Relaxed crystal structures

MnV2F6 (P42/mnm), relaxed in PBE:
{"group": "P4_2/mnm", "cell": {"a": 4.897, "c": 9.741}, "sites": [["Mn", "2a", 0, 0, 0], ["V", "4e", 0, 0, 0.3319], ["F", "4f", 0.3092, 0.3092, 0], ["F", "8j", 0.3009, 0.3009, 0.3305]]}

MgV2F6 (P2), relaxed in PBE:
{"group": "P2", "cell": {"a": 5.156, "b": 8.932, "c": 4.704, "beta": 90.01}, "sites": [["V", "1a", 0, 0.98, 0], ["V", "1c", 0.5, 0.1545, 0], ["V", "1c", 0.5, 0.4893, 0], ["V", "1b", 0, 0.6487, 0.5], ["Mg", "1b", 0, 0.3062, 0.5], ["Mg", "1d", 0.5, 0.8304, 0.5], ["F", "2e", 0.3383, 0.9827, 0.2452], ["F", "2e", 0.8368, 0.1509, 0.2511], ["F", "2e", 0.3191, 0.3188, 0.244], ["F", "2e", 0.8311, 0.4756, 0.2713], ["F", "2e", 0.341, 0.6597, 0.2632], ["F", "2e", 0.8256, 0.821, 0.269]]}

Li2V5F12 (P312), relaxed in PBE:
{"group": "P312", "cell": {"a": 5.203, "c": 9.648}, "sites": [["V", "1c", "1/3", "2/3", 0], ["V", "1e", "2/3", "1/3", 0], ["V", "2g", 0, 0, 0.2534], ["V", "1d", "1/3", "2/3", 0.5], ["Li", "2i", "2/3", "1/3", 0.3372], ["F", "6l", 0.3379, 0.0052, 0.1234], ["F", "6l", 0.665, 0.9909, 0.3719]]}

Li2V5F12 (R-3), relaxed in PBE:
{"group": "R-3", "cell": {"a": 5.197, "c": 29.014}, "sites": [["Li", "6c", 0, 0, 0.3148], ["V", "3a", 0, 0, 0], ["V", "6c", 0, 0, 0.1664], ["V", "6c", 0, 0, 0.4177], ["F", "18f", 0.0004, 0.3354, 0.8739], ["F", "18f", 0.0054, 0.6927, 0.6285]]}

Li2V5F12 (P312), relaxed in PBE:
{"group": "P312", "cell": {"a": 5.112, "c": 9.966}, "sites": [["V", "1c", "1/3", "2/3", 0], ["V", "1e", "2/3", "1/3", 0], ["V", "2g", 0, 0, 0.2444], ["V", "1d", "1/3", "2/3", 0.5], ["Li", "1b", 0, 0, 0.5], ["Li", "1f", "2/3", "1/3", 0.5], ["F", "6l", 0.3315, -0.0005, 0.1206], ["F", "6l", 0.6877, 0.0024, 0.3861]]}

Li2V5F12 (P2), relaxed in PBE:
{"group": "P2", "cell": {"a": 5.1, "b": 8.845, "c": 4.846, "beta": 90.02}, "sites": [["V", "1a", 0, 0.994, 0], ["V", "1c", 0.5, 0.1633, 0], ["V", "1c", 0.5, 0.499, 0], ["V", "1b", 0, 0.3304, 0.5], ["V", "1d", 0.5, 0.8289, 0.5], ["Li", "1a", 0, 0.6619, 0], ["Li", "1b", 0, 0.6626, 0.5], ["F", "2e", 0.336, 0.9943, 0.2457], ["F", "2e", 0.8352, 0.1637, 0.2466], ["F", "2e", 0.3308, 0.3305, 0.2448], ["F", "2e", 0.8399, 0.5058, 0.2506], ["F", "2e", 0.316, 0.6633, 0.2492], ["F", "2e", 0.8418, 0.8209, 0.2501]]}
